Relaxed point defects in InAl2N3 (Cmc21)

Each is one defect in a periodic cell, named by the atoms that it adds and removes. Nearby atoms may have rearranged, and its site needn't be the most stable one. Unless it was free, the lattice is the bulk crystal's, which may come from another functional.

Ru in place of one In atom (Al24In11N36Ru, charge -3, atomic moments summing to 1.8 μB), loosely relaxed in r2SCAN:
72
Lattice="9.7598 0 0 0 0 10.3982 4.8799 -8.4179 5.1991" pbc="T T T"
N 3.089 -0.859 0.67
N 6.676 -0.857 0.668
In 9.772 -0.809 2.485
In 4.883 -3.837 2.578
Al 8.099 -3.686 2.569
Al 11.429 -3.689 2.572
Al 3.189 -0.918 2.564
Al 6.577 -0.918 2.564
N 9.763 -4.483 2.993
N 4.884 -1.686 2.994
N 3.06 -4.754 3.282
N 6.708 -4.751 3.279
N 1.781 -1.947 3.281
N 7.993 -1.941 3.276
Al 8.025 -7.505 5.173
Al 11.497 -7.505 5.176
Al 3.226 -4.731 5.174
Al 6.544 -4.718 5.17
In 9.762 -4.627 5.186
Al 1.637 -1.87 5.185
Al 8.131 -1.865 5.182
In 4.881 -1.815 5.178
Ru 4.94 -7.742 5.492
N 9.761 -6.766 5.587
N 4.883 -3.922 5.611
N 7.956 -3.634 5.847
N 11.571 -3.642 5.849
N 9.764 -1.167 5.756
N 6.679 -0.824 5.849
N 6.723 -6.4 5.907
N 12.819 -6.423 5.905
N 3.085 -0.825 5.851
Al 8.086 -3.708 7.735
Al 11.437 -3.708 7.736
Al 3.21 -0.907 7.743
Al 6.554 -0.907 7.741
In 9.76 -6.605 7.766
Al 6.506 -6.546 7.773
Al 13.015 -6.54 7.773
In 4.883 -3.818 7.797
In 9.763 -0.882 8.115
N 9.762 -4.465 8.2
N 4.883 -1.666 8.184
N 1.876 -1.992 8.449
N 7.886 -1.992 8.445
N 7.964 -7.587 8.456
N 11.558 -7.584 8.453
N 4.877 -7.128 8.518
N 3.059 -4.76 8.455
N 6.707 -4.762 8.455
Al 8.095 -7.491 10.342
Al 11.427 -7.49 10.34
Al 3.203 -4.725 10.341
Al 6.558 -4.728 10.34
Al 1.72 -1.936 10.337
Al 8.033 -1.945 10.334
In 9.761 -4.58 10.4
In 4.881 -1.808 10.375
N 9.752 -1.453 10.634
In 4.879 -7.426 10.654
N 9.761 -6.738 10.786
N 4.881 -3.958 10.784
N 6.794 -6.411 11.078
N 12.724 -6.408 11.08
N 7.917 -3.668 11.079
N 11.604 -3.662 11.081
In 9.764 -6.615 12.978
Al 6.579 -6.501 12.962
Al 12.946 -6.5 12.962
N 4.881 -7.182 13.061
N 7.963 -7.584 13.667
N 11.566 -7.585 13.669

Ru in place of one In atom (Al24In11N36Ru, charge -2, atomic moments summing to 2.6 μB), loosely relaxed in r2SCAN:
72
Lattice="9.7598 0 0 0 0 10.3982 4.8799 -8.4179 5.1991" pbc="T T T"
N 3.081 -0.85 0.672
N 6.683 -0.848 0.673
In 9.764 -0.898 2.443
In 4.884 -3.822 2.599
Al 8.097 -3.702 2.57
Al 11.433 -3.701 2.57
Al 3.2 -0.915 2.567
Al 6.569 -0.914 2.568
N 9.765 -4.478 3.012
N 4.885 -1.678 3.004
N 3.067 -4.765 3.275
N 6.701 -4.763 3.274
N 1.782 -1.944 3.262
N 7.985 -1.946 3.262
Al 8.046 -7.501 5.168
Al 11.477 -7.5 5.169
Al 3.211 -4.722 5.171
Al 6.554 -4.72 5.17
In 9.762 -4.639 5.208
Al 1.649 -1.873 5.164
Al 8.113 -1.872 5.165
In 4.882 -1.809 5.19
Ru 4.889 -7.447 5.367
N 9.761 -6.784 5.58
N 4.882 -3.928 5.609
N 9.761 -1.149 5.682
N 6.793 -6.381 5.923
N 12.732 -6.384 5.923
N 7.956 -3.623 5.853
N 11.569 -3.622 5.853
N 3.077 -0.829 5.861
N 6.686 -0.827 5.862
Al 8.081 -3.723 7.744
Al 11.446 -3.722 7.744
In 9.764 -6.615 7.756
Al 6.551 -6.528 7.756
Al 12.978 -6.528 7.755
In 4.884 -3.818 7.792
Al 3.207 -0.917 7.755
Al 6.561 -0.916 7.756
In 9.763 -0.955 7.942
N 9.764 -4.477 8.199
N 4.884 -1.675 8.196
N 4.885 -7.237 8.319
N 7.964 -7.588 8.477
N 11.563 -7.586 8.477
N 3.075 -4.772 8.48
N 6.693 -4.771 8.48
N 1.844 -1.991 8.46
N 7.922 -1.993 8.461
Al 8.09 -7.494 10.364
Al 11.434 -7.493 10.364
Al 3.21 -4.714 10.367
Al 6.554 -4.714 10.368
In 9.763 -4.581 10.398
Al 1.692 -1.917 10.351
Al 8.07 -1.918 10.352
In 4.882 -1.811 10.386
In 4.882 -7.443 10.5
N 9.76 -1.331 10.725
N 9.761 -6.731 10.803
N 4.881 -3.948 10.809
N 6.719 -6.438 11.083
N 12.806 -6.439 11.083
N 7.93 -3.661 11.078
N 11.595 -3.659 11.078
In 9.763 -6.608 12.996
Al 6.546 -6.533 12.993
Al 12.984 -6.534 12.994
N 4.886 -7.27 13.3
N 7.964 -7.593 13.664
N 11.564 -7.59 13.665

Ru in place of one In atom (Al24In11N36Ru, atomic moments summing to 0.8 μB), loosely relaxed in r2SCAN:
72
Lattice="9.7598 0 0 0 0 10.3982 4.8799 -8.4179 5.1991" pbc="T T T"
N 3.087 -0.838 0.679
N 6.673 -0.842 0.678
In 9.764 -1.011 2.548
In 4.883 -3.809 2.589
Al 8.096 -3.714 2.565
Al 11.431 -3.715 2.565
Al 3.208 -0.919 2.573
Al 6.557 -0.921 2.572
N 9.763 -4.48 3.008
N 4.883 -1.681 3.014
N 3.068 -4.765 3.26
N 6.699 -4.764 3.261
N 1.8 -1.967 3.276
N 7.967 -1.967 3.275
Al 8.1 -7.521 5.147
Al 11.427 -7.527 5.147
Al 3.202 -4.704 5.145
Al 6.565 -4.699 5.145
In 9.762 -4.623 5.196
Al 1.669 -1.886 5.176
Al 8.097 -1.885 5.176
In 4.882 -1.824 5.197
Ru 4.892 -7.351 5.396
N 9.764 -6.752 5.608
N 4.882 -3.968 5.605
N 9.763 -1.111 5.646
N 12.796 -6.464 5.847
N 6.739 -6.45 5.851
N 7.955 -3.641 5.868
N 11.57 -3.645 5.869
N 3.081 -0.843 5.867
N 6.684 -0.842 5.866
Al 6.588 -6.529 7.741
Al 12.942 -6.533 7.738
In 9.765 -6.622 7.793
In 4.883 -3.829 7.795
Al 8.091 -3.722 7.763
Al 11.435 -3.723 7.764
Al 3.213 -0.925 7.756
Al 6.553 -0.927 7.756
In 9.762 -0.939 7.871
N 4.885 -7.281 8.095
N 9.763 -4.488 8.2
N 4.883 -1.695 8.199
N 7.955 -7.59 8.483
N 11.574 -7.592 8.482
N 3.068 -4.795 8.475
N 6.698 -4.792 8.476
N 1.815 -1.976 8.462
N 7.95 -1.978 8.462
In 4.884 -7.424 10.337
Al 1.688 -1.86 10.346
Al 8.07 -1.862 10.346
Al 8.083 -7.506 10.38
Al 11.442 -7.506 10.379
Al 3.205 -4.7 10.375
Al 6.559 -4.7 10.376
In 9.761 -4.613 10.381
In 4.879 -1.816 10.387
N 9.762 -6.74 10.806
N 4.881 -3.942 10.803
N 9.756 -1.036 10.754
N 6.663 -6.461 11.103
N 12.863 -6.461 11.102
N 7.966 -3.623 11.066
N 11.555 -3.62 11.064
In 9.766 -6.607 12.988
Al 6.549 -6.537 13.032
Al 12.98 -6.538 13.032
N 4.886 -7.255 13.636
N 7.975 -7.597 13.659
N 11.554 -7.6 13.659

Ru in place of one In atom (Al24In11N36Ru, charge +2, atomic moments summing to 0.9 μB), loosely relaxed in r2SCAN:
72
Lattice="9.7598 0 0 0 0 10.3982 4.8799 -8.4179 5.1991" pbc="T T T"
N 3.078 -0.815 0.678
N 6.683 -0.812 0.678
In 4.881 -3.772 2.571
Al 8.089 -3.711 2.559
Al 11.431 -3.711 2.558
Al 3.209 -0.9 2.573
Al 6.552 -0.9 2.572
In 9.762 -1.015 2.673
N 9.76 -4.468 2.999
N 4.881 -1.654 3.007
N 3.079 -4.751 3.257
N 6.682 -4.751 3.259
N 1.808 -1.965 3.269
N 7.954 -1.964 3.268
Al 8.106 -7.52 5.141
Al 11.409 -7.519 5.14
Al 6.519 -4.652 5.126
Al 3.238 -4.649 5.124
In 9.759 -4.596 5.181
Al 1.688 -1.893 5.176
Al 8.073 -1.893 5.175
In 4.88 -1.779 5.191
Ru 4.875 -7.461 5.331
N 9.757 -6.722 5.63
N 4.878 -3.909 5.613
N 9.76 -1.125 5.619
N 6.544 -6.494 5.818
N 12.975 -6.492 5.815
N 7.938 -3.661 5.868
N 11.579 -3.662 5.868
N 3.07 -0.825 5.867
N 6.69 -0.824 5.867
In 9.759 -6.597 7.825
Al 6.547 -6.526 7.785
Al 12.972 -6.524 7.787
In 4.88 -3.788 7.799
Al 8.085 -3.725 7.763
Al 11.435 -3.726 7.764
In 9.76 -0.999 7.798
Al 3.215 -0.904 7.752
Al 6.546 -0.904 7.753
N 4.878 -7.302 8.146
N 9.759 -4.467 8.202
N 4.881 -1.664 8.208
N 7.939 -7.569 8.468
N 11.58 -7.568 8.467
N 3.075 -4.784 8.468
N 6.684 -4.784 8.467
N 1.806 -1.96 8.457
N 7.954 -1.96 8.46
Al 1.74 -1.873 10.331
Al 8.021 -1.873 10.333
Al 8.072 -7.492 10.375
Al 11.444 -7.492 10.374
In 4.879 -7.414 10.368
Al 3.207 -4.686 10.373
Al 6.55 -4.687 10.374
In 9.758 -4.603 10.378
In 4.88 -1.798 10.388
N 9.762 -0.939 10.745
N 9.758 -6.73 10.792
N 4.878 -3.918 10.795
N 6.653 -6.448 11.114
N 12.864 -6.446 11.113
N 7.965 -3.604 11.061
N 11.549 -3.603 11.059
In 9.76 -6.591 12.97
Al 6.569 -6.512 13.028
Al 12.949 -6.511 13.026
N 7.969 -7.577 13.67
N 11.55 -7.576 13.67
N 4.88 -7.273 13.7

Ru in place of one In atom (Al24In11N36Ru, charge +3, atomic moments summing to 1.7 μB), relaxed in HSE06:
72
Lattice="9.7598 0 0 0 0 10.3982 4.8799 -8.4179 5.1991" pbc="T T T"
N 3.091 -0.834 0.678
N 6.676 -0.831 0.677
In 4.884 -3.778 2.567
Al 8.101 -3.717 2.559
Al 11.425 -3.717 2.558
Al 3.217 -0.915 2.576
Al 6.552 -0.914 2.576
In 9.766 -1.006 2.701
N 9.763 -4.49 3.005
N 4.885 -1.674 3.016
N 3.087 -4.76 3.263
N 6.68 -4.76 3.266
N 1.804 -1.972 3.266
N 7.965 -1.971 3.265
Al 8.134 -7.554 5.135
Al 11.39 -7.553 5.134
Al 3.248 -4.636 5.126
Al 6.516 -4.637 5.127
Ru 4.883 -7.426 5.241
In 9.762 -4.608 5.173
Al 1.694 -1.908 5.175
Al 8.073 -1.907 5.174
In 4.883 -1.785 5.188
N 9.761 -6.728 5.632
N 4.882 -3.915 5.624
N 9.763 -1.134 5.625
N 6.482 -6.564 5.788
N 13.046 -6.562 5.785
N 7.945 -3.682 5.869
N 11.579 -3.684 5.869
N 3.077 -0.839 5.864
N 6.69 -0.838 5.865
Al 3.222 -0.919 7.749
Al 6.546 -0.918 7.75
In 9.764 -6.603 7.821
Al 6.534 -6.545 7.826
Al 12.994 -6.544 7.825
In 4.884 -3.794 7.801
Al 8.088 -3.743 7.766
Al 11.439 -3.744 7.766
In 9.764 -1.07 7.78
N 4.883 -7.314 8.213
N 9.763 -4.481 8.206
N 4.884 -1.68 8.217
N 7.948 -7.575 8.458
N 11.579 -7.574 8.457
N 3.088 -4.795 8.46
N 6.68 -4.795 8.459
N 1.805 -1.968 8.464
N 7.962 -1.967 8.466
Al 1.751 -1.883 10.337
Al 8.015 -1.883 10.338
Al 8.082 -7.506 10.372
Al 11.443 -7.505 10.371
In 4.882 -7.424 10.402
Al 3.21 -4.693 10.372
Al 6.555 -4.694 10.372
In 9.76 -4.617 10.373
In 4.883 -1.823 10.386
N 9.762 -6.737 10.795
N 4.882 -3.932 10.803
N 9.765 -0.846 10.756
N 6.66 -6.457 11.115
N 12.865 -6.455 11.115
N 7.977 -3.612 11.058
N 11.543 -3.611 11.056
In 9.764 -6.6 12.96
Al 6.615 -6.499 13.007
Al 12.911 -6.499 13.007
N 7.974 -7.586 13.669
N 11.552 -7.585 13.669
N 4.883 -7.293 13.753

Ru in place of one In atom (Al24In11N36Ru, charge +2, atomic moments summing to 0.9 μB), relaxed in HSE06:
72
Lattice="9.7598 0 0 0 0 10.3982 4.8799 -8.4179 5.1991" pbc="T T T"
N 3.084 -0.818 0.675
N 6.676 -0.815 0.675
In 4.881 -3.773 2.571
Al 8.091 -3.712 2.558
Al 11.429 -3.712 2.558
Al 3.212 -0.901 2.573
Al 6.55 -0.9 2.573
In 9.762 -1.006 2.674
N 9.76 -4.476 3.004
N 4.881 -1.662 3.013
N 3.084 -4.751 3.255
N 6.677 -4.751 3.257
N 1.802 -1.961 3.266
N 7.961 -1.961 3.264
Al 8.106 -7.519 5.143
Al 11.409 -7.518 5.142
Al 3.241 -4.654 5.126
Al 6.517 -4.657 5.127
In 9.758 -4.597 5.177
Al 1.687 -1.894 5.177
Al 8.073 -1.894 5.176
In 4.879 -1.781 5.188
Ru 4.876 -7.458 5.314
N 9.757 -6.717 5.632
N 4.878 -3.905 5.616
N 9.759 -1.119 5.625
N 6.518 -6.512 5.811
N 13.002 -6.51 5.808
N 7.941 -3.666 5.865
N 11.576 -3.668 5.865
N 3.075 -0.827 5.865
N 6.685 -0.826 5.865
In 9.76 -6.596 7.818
Al 6.542 -6.528 7.786
Al 12.977 -6.527 7.787
In 4.881 -3.789 7.794
Al 8.085 -3.724 7.764
Al 11.435 -3.726 7.764
In 9.761 -1 7.797
Al 3.217 -0.905 7.754
Al 6.544 -0.904 7.754
N 4.879 -7.306 8.168
N 9.76 -4.472 8.206
N 4.881 -1.672 8.215
N 7.945 -7.564 8.464
N 11.575 -7.563 8.463
N 3.082 -4.782 8.463
N 6.679 -4.782 8.463
N 1.8 -1.956 8.458
N 7.96 -1.955 8.461
Al 1.734 -1.868 10.334
Al 8.025 -1.868 10.336
Al 8.074 -7.491 10.375
Al 11.443 -7.49 10.374
In 4.879 -7.412 10.38
Al 3.207 -4.685 10.373
Al 6.55 -4.686 10.373
In 9.757 -4.605 10.375
In 4.879 -1.801 10.386
N 9.761 -0.902 10.746
N 9.758 -6.725 10.799
N 4.878 -3.916 10.802
N 6.651 -6.448 11.113
N 12.866 -6.446 11.112
N 7.971 -3.603 11.056
N 11.543 -3.602 11.055
In 9.76 -6.591 12.968
Al 6.566 -6.514 13.027
Al 12.953 -6.514 13.026
N 7.971 -7.573 13.67
N 11.548 -7.572 13.669
N 4.88 -7.281 13.714

Ru in place of one In atom (Al24In11N36Ru, charge +1), relaxed in HSE06:
72
Lattice="9.7598 0 0 0 0 10.3982 4.8799 -8.4179 5.1991" pbc="T T T"
N 3.081 -0.822 0.673
N 6.677 -0.82 0.673
In 4.881 -3.781 2.578
Al 8.089 -3.709 2.563
Al 11.43 -3.708 2.563
In 9.761 -1.008 2.593
Al 3.206 -0.904 2.572
Al 6.555 -0.904 2.572
N 9.76 -4.477 3.008
N 4.881 -1.664 3.013
N 3.08 -4.755 3.259
N 6.679 -4.755 3.26
N 1.797 -1.959 3.271
N 7.964 -1.959 3.271
Al 8.094 -7.512 5.147
Al 11.423 -7.511 5.146
Al 3.229 -4.671 5.138
Al 6.528 -4.672 5.139
In 9.758 -4.599 5.182
Al 1.675 -1.888 5.176
Al 8.083 -1.888 5.176
In 4.879 -1.789 5.188
Ru 4.879 -7.404 5.318
N 9.758 -6.721 5.626
N 4.878 -3.915 5.615
N 9.759 -1.118 5.641
N 6.571 -6.494 5.827
N 12.948 -6.494 5.825
N 7.945 -3.659 5.866
N 11.571 -3.66 5.866
N 3.076 -0.829 5.865
N 6.682 -0.827 5.865
In 9.76 -6.6 7.811
Al 6.548 -6.525 7.772
Al 12.973 -6.525 7.771
In 4.881 -3.795 7.795
Al 8.086 -3.717 7.765
Al 11.435 -3.718 7.766
In 9.761 -0.97 7.829
Al 3.212 -0.909 7.757
Al 6.549 -0.908 7.757
N 4.88 -7.301 8.158
N 9.76 -4.476 8.209
N 4.881 -1.674 8.212
N 7.948 -7.567 8.467
N 11.572 -7.565 8.467
N 3.079 -4.78 8.466
N 6.681 -4.78 8.467
N 1.805 -1.961 8.46
N 7.956 -1.96 8.461
Al 1.696 -1.856 10.341
Al 8.062 -1.856 10.342
Al 8.075 -7.491 10.375
Al 11.443 -7.49 10.374
In 4.879 -7.424 10.368
Al 3.205 -4.684 10.373
Al 6.552 -4.685 10.374
In 9.757 -4.603 10.38
In 4.879 -1.799 10.387
N 9.758 -6.726 10.803
N 4.878 -3.917 10.806
N 9.759 -0.958 10.771
N 6.653 -6.448 11.103
N 12.865 -6.446 11.103
N 7.969 -3.605 11.06
N 11.545 -3.605 11.059
In 9.761 -6.595 12.975
Al 6.546 -6.521 13.021
Al 12.974 -6.521 13.02
N 7.969 -7.575 13.665
N 11.552 -7.573 13.665
N 4.881 -7.281 13.654

Ru in place of one In atom (Al24In11N36Ru, atomic moments summing to 0.9 μB), relaxed in HSE06:
72
Lattice="9.7598 0 0 0 0 10.3982 4.8799 -8.4179 5.1991" pbc="T T T"
N 3.092 -0.844 0.675
N 6.67 -0.843 0.675
In 9.764 -1.007 2.549
In 4.884 -3.809 2.589
Al 8.096 -3.716 2.565
Al 11.431 -3.716 2.564
Al 3.211 -0.921 2.573
Al 6.556 -0.921 2.573
N 9.764 -4.487 3.013
N 4.884 -1.689 3.021
N 3.075 -4.766 3.26
N 6.692 -4.765 3.261
N 1.794 -1.964 3.272
N 7.973 -1.964 3.271
Al 8.096 -7.52 5.15
Al 11.43 -7.521 5.149
Al 3.202 -4.708 5.149
Al 6.564 -4.705 5.15
In 9.761 -4.627 5.192
Al 1.667 -1.887 5.176
Al 8.098 -1.886 5.176
In 4.882 -1.825 5.194
Ru 4.888 -7.353 5.381
N 9.763 -6.75 5.61
N 4.882 -3.963 5.612
N 9.762 -1.105 5.648
N 6.718 -6.466 5.846
N 12.815 -6.475 5.843
N 7.96 -3.646 5.866
N 11.564 -3.649 5.866
N 3.086 -0.846 5.865
N 6.679 -0.844 5.865
Al 6.585 -6.53 7.74
Al 12.945 -6.532 7.738
In 9.765 -6.621 7.787
In 4.884 -3.827 7.792
Al 8.094 -3.72 7.764
Al 11.434 -3.721 7.764
Al 3.214 -0.926 7.759
Al 6.553 -0.926 7.759
In 9.763 -0.939 7.863
N 4.885 -7.288 8.106
N 9.764 -4.494 8.206
N 4.884 -1.701 8.207
N 7.96 -7.587 8.479
N 11.568 -7.586 8.479
N 3.075 -4.789 8.471
N 6.693 -4.787 8.472
N 1.805 -1.969 8.462
N 7.961 -1.969 8.463
In 4.883 -7.423 10.345
Al 8.084 -7.505 10.379
Al 11.441 -7.504 10.379
Al 3.204 -4.698 10.375
Al 6.56 -4.699 10.376
In 9.76 -4.613 10.38
Al 1.678 -1.855 10.351
Al 8.083 -1.856 10.352
In 4.88 -1.819 10.386
N 9.762 -6.735 10.811
N 4.881 -3.94 10.811
N 9.758 -1.015 10.768
N 6.66 -6.461 11.098
N 12.866 -6.46 11.098
N 7.971 -3.622 11.062
N 11.55 -3.62 11.061
In 9.765 -6.608 12.984
Al 6.542 -6.54 13.029
Al 12.988 -6.541 13.029
N 4.886 -7.268 13.637
N 7.976 -7.593 13.657
N 11.553 -7.593 13.657

Ru in place of one In atom (Al24In11N36Ru, charge -1, atomic moments summing to 1.7 μB), relaxed in HSE06:
72
Lattice="9.7598 0 0 0 0 10.3982 4.8799 -8.4179 5.1991" pbc="T T T"
N 3.085 -0.851 0.674
N 6.68 -0.849 0.674
In 9.765 -1.003 2.485
In 4.885 -3.807 2.594
Al 8.092 -3.716 2.57
Al 11.436 -3.716 2.57
Al 3.206 -0.918 2.571
Al 6.563 -0.917 2.571
N 9.764 -4.485 3.017
N 4.885 -1.681 3.017
N 3.079 -4.762 3.263
N 6.689 -4.762 3.265
N 1.791 -1.958 3.272
N 7.977 -1.958 3.271
Al 8.074 -7.511 5.159
Al 11.45 -7.51 5.158
Al 3.21 -4.707 5.159
Al 6.554 -4.707 5.16
In 9.762 -4.633 5.201
Al 1.658 -1.877 5.176
Al 8.106 -1.877 5.176
In 4.882 -1.808 5.192
Ru 4.883 -7.337 5.375
N 9.761 -6.765 5.601
N 4.881 -3.924 5.616
N 9.762 -1.105 5.666
N 6.773 -6.407 5.867
N 12.751 -6.407 5.866
N 7.964 -3.63 5.861
N 11.559 -3.63 5.861
N 3.084 -0.835 5.865
N 6.681 -0.834 5.865
Al 6.584 -6.521 7.724
Al 12.944 -6.521 7.722
In 9.764 -6.622 7.775
In 4.885 -3.818 7.789
Al 8.09 -3.72 7.755
Al 11.439 -3.721 7.755
Al 3.212 -0.921 7.76
Al 6.557 -0.921 7.76
In 9.764 -0.937 7.909
N 4.884 -7.287 8.105
N 9.764 -4.493 8.206
N 4.885 -1.689 8.209
N 7.96 -7.583 8.48
N 11.567 -7.582 8.479
N 3.081 -4.783 8.476
N 6.688 -4.782 8.476
N 1.82 -1.978 8.461
N 7.948 -1.978 8.462
In 4.882 -7.44 10.342
Al 8.083 -7.497 10.378
Al 11.441 -7.496 10.377
Al 3.215 -4.712 10.375
Al 6.549 -4.712 10.375
In 9.761 -4.597 10.387
Al 1.677 -1.898 10.357
Al 8.086 -1.898 10.358
In 4.882 -1.81 10.389
N 9.762 -6.729 10.814
N 4.882 -3.937 10.814
N 9.762 -1.217 10.757
N 6.655 -6.467 11.092
N 12.869 -6.466 11.091
N 7.945 -3.66 11.071
N 11.577 -3.659 11.071
In 9.764 -6.608 12.993
Al 6.53 -6.538 13.027
Al 12.999 -6.538 13.027
N 4.885 -7.264 13.589
N 7.97 -7.589 13.657
N 11.558 -7.588 13.657

Ru in place of one In atom (Al24In11N36Ru, charge -2, atomic moments summing to 2.6 μB), loosely relaxed in HSE06:
72
Lattice="9.7598 0 0 0 0 10.3982 4.8799 -8.4179 5.1991" pbc="T T T"
N 3.091 -0.85 0.678
N 6.673 -0.851 0.679
In 9.763 -0.94 2.544
In 4.885 -3.826 2.604
Al 8.092 -3.71 2.574
Al 11.437 -3.709 2.574
Al 3.208 -0.92 2.573
Al 6.56 -0.92 2.574
N 9.765 -4.483 3.02
N 4.884 -1.691 3.021
N 3.072 -4.768 3.275
N 6.696 -4.768 3.275
N 1.799 -1.957 3.278
N 7.968 -1.959 3.278
Ru 4.879 -7.424 5.085
Al 8.044 -7.498 5.177
Al 11.479 -7.499 5.176
Al 3.214 -4.737 5.179
Al 6.55 -4.737 5.18
In 9.763 -4.633 5.206
Al 1.66 -1.882 5.176
Al 8.104 -1.883 5.176
In 4.882 -1.812 5.196
N 9.762 -6.768 5.588
N 4.882 -3.922 5.616
N 9.761 -1.142 5.654
N 6.772 -6.403 5.922
N 12.75 -6.403 5.921
N 7.961 -3.632 5.865
N 11.564 -3.63 5.865
N 3.084 -0.832 5.872
N 6.681 -0.832 5.872
Al 12.983 -6.537 7.75
In 9.765 -6.621 7.757
Al 6.546 -6.536 7.751
In 4.884 -3.813 7.785
Al 8.088 -3.724 7.758
Al 11.442 -3.723 7.759
Al 3.207 -0.916 7.77
Al 6.562 -0.916 7.771
In 9.764 -0.951 7.89
N 9.765 -4.493 8.211
N 4.885 -1.683 8.216
N 4.885 -7.277 8.292
N 7.973 -7.59 8.473
N 11.556 -7.59 8.475
N 3.087 -4.769 8.475
N 6.682 -4.767 8.475
N 1.815 -1.977 8.477
N 7.953 -1.979 8.477
Al 8.095 -7.494 10.361
Al 11.43 -7.494 10.362
Al 3.205 -4.701 10.366
Al 6.56 -4.7 10.365
In 9.762 -4.597 10.397
Al 1.666 -1.887 10.382
Al 8.098 -1.887 10.382
In 4.882 -1.81 10.397
In 4.882 -7.42 10.499
N 9.762 -6.732 10.819
N 4.882 -3.941 10.821
N 9.762 -1.258 10.845
N 6.728 -6.429 11.059
N 12.797 -6.429 11.061
N 7.947 -3.653 11.077
N 11.578 -3.653 11.076
In 9.763 -6.612 13.001
Al 6.556 -6.527 12.973
Al 12.974 -6.528 12.975
N 4.885 -7.261 13.151
N 7.966 -7.587 13.665
N 11.56 -7.585 13.665

Ru in place of one In atom (Al24In11N36Ru, charge -3, atomic moments summing to 1.8 μB), relaxed in HSE06:
72
Lattice="9.7598 0 0 0 0 10.3982 4.8799 -8.4179 5.1991" pbc="T T T"
N 3.096 -0.86 0.666
N 6.67 -0.857 0.666
In 9.772 -0.804 2.486
In 4.883 -3.831 2.581
Al 8.099 -3.685 2.568
Al 11.43 -3.687 2.571
Al 3.19 -0.917 2.565
Al 6.577 -0.915 2.565
N 9.764 -4.485 3.002
N 4.885 -1.69 2.999
N 3.067 -4.752 3.28
N 6.7 -4.748 3.277
N 1.773 -1.939 3.275
N 8 -1.934 3.271
Al 8.025 -7.5 5.174
Al 11.497 -7.499 5.177
Al 3.225 -4.743 5.178
Al 6.542 -4.731 5.174
In 9.762 -4.63 5.186
Al 1.633 -1.871 5.183
Al 8.132 -1.867 5.181
In 4.881 -1.816 5.175
Ru 4.936 -7.748 5.491
N 9.761 -6.766 5.585
N 4.882 -3.92 5.615
N 9.762 -1.161 5.747
N 7.959 -3.638 5.842
N 11.568 -3.643 5.844
N 3.089 -0.83 5.85
N 6.674 -0.827 5.848
N 6.724 -6.409 5.911
N 12.815 -6.428 5.91
Al 8.086 -3.711 7.733
Al 11.439 -3.71 7.734
Al 3.213 -0.909 7.745
Al 6.554 -0.908 7.744
In 9.76 -6.607 7.757
Al 6.503 -6.546 7.77
Al 13.019 -6.541 7.772
In 4.884 -3.818 7.792
In 9.764 -0.893 8.102
N 9.763 -4.475 8.203
N 4.885 -1.675 8.193
N 1.866 -1.987 8.445
N 7.898 -1.988 8.443
N 7.969 -7.583 8.456
N 11.552 -7.579 8.455
N 4.877 -7.136 8.521
N 3.068 -4.756 8.456
N 6.698 -4.758 8.455
Al 8.097 -7.489 10.346
Al 11.423 -7.487 10.344
Al 3.203 -4.723 10.345
Al 6.557 -4.726 10.344
Al 1.711 -1.93 10.339
Al 8.043 -1.938 10.338
In 9.761 -4.572 10.396
In 4.882 -1.813 10.374
N 9.753 -1.434 10.646
In 4.88 -7.428 10.654
N 9.759 -6.725 10.794
N 4.88 -3.952 10.798
N 6.785 -6.414 11.076
N 12.734 -6.412 11.078
N 7.921 -3.668 11.075
N 11.599 -3.663 11.077
In 9.764 -6.61 12.976
Al 6.572 -6.504 12.965
Al 12.953 -6.504 12.964
N 4.882 -7.204 13.062
N 7.97 -7.581 13.663
N 11.559 -7.581 13.666

Mn in place of one In atom (Al24In11MnN36, charge +4), relaxed in r2SCAN:
72
Lattice="9.7598 0 0 0 0 10.3982 4.8799 -8.4179 5.1991" pbc="T T T"
N 3.077 -0.825 0.692
N 6.69 -0.826 0.687
In 4.883 -3.771 2.559
Al 8.107 -3.714 2.557
Al 11.419 -3.713 2.556
Al 3.212 -0.914 2.584
Al 6.557 -0.912 2.579
In 9.766 -0.984 2.711
N 9.764 -4.491 2.999
N 4.886 -1.666 3.009
N 3.085 -4.759 3.272
N 6.681 -4.758 3.275
N 1.804 -1.974 3.266
N 7.966 -1.973 3.263
Al 8.128 -7.563 5.133
Al 11.401 -7.563 5.133
Mn 4.884 -7.426 5.146
Al 3.264 -4.637 5.128
Al 6.5 -4.632 5.127
In 9.762 -4.615 5.173
Al 1.698 -1.919 5.172
Al 8.072 -1.918 5.172
In 4.882 -1.775 5.192
N 9.762 -6.745 5.622
N 4.882 -3.913 5.641
N 9.765 -1.157 5.626
N 6.349 -6.635 5.738
N 13.176 -6.626 5.738
N 7.937 -3.694 5.869
N 11.589 -3.696 5.869
N 3.068 -0.838 5.865
N 6.701 -0.837 5.863
Al 3.217 -0.917 7.746
Al 6.551 -0.916 7.745
Al 6.505 -6.559 7.847
In 9.763 -6.605 7.822
Al 13.019 -6.557 7.842
In 4.883 -3.783 7.816
Al 8.087 -3.756 7.763
Al 11.439 -3.757 7.764
In 9.763 -1.098 7.774
N 9.762 -4.477 8.201
N 4.884 -1.658 8.217
N 4.882 -7.311 8.289
N 7.935 -7.576 8.454
N 11.589 -7.573 8.451
N 3.087 -4.802 8.455
N 6.68 -4.802 8.452
N 1.81 -1.972 8.469
N 7.956 -1.972 8.47
Al 1.752 -1.874 10.335
Al 8.011 -1.879 10.336
Al 8.077 -7.505 10.37
Al 11.448 -7.504 10.368
In 4.882 -7.425 10.445
Al 3.206 -4.69 10.368
Al 6.558 -4.693 10.368
In 9.762 -4.616 10.374
In 4.884 -1.817 10.39
N 9.771 -0.714 10.718
N 9.762 -6.746 10.785
N 4.881 -3.929 10.786
N 6.67 -6.448 11.127
N 12.854 -6.446 11.127
N 7.975 -3.603 11.06
N 11.546 -3.599 11.057
In 9.764 -6.597 12.957
Al 6.639 -6.483 13.003
Al 12.887 -6.482 13.004
N 7.963 -7.589 13.674
N 11.561 -7.588 13.674
N 4.882 -7.284 13.815
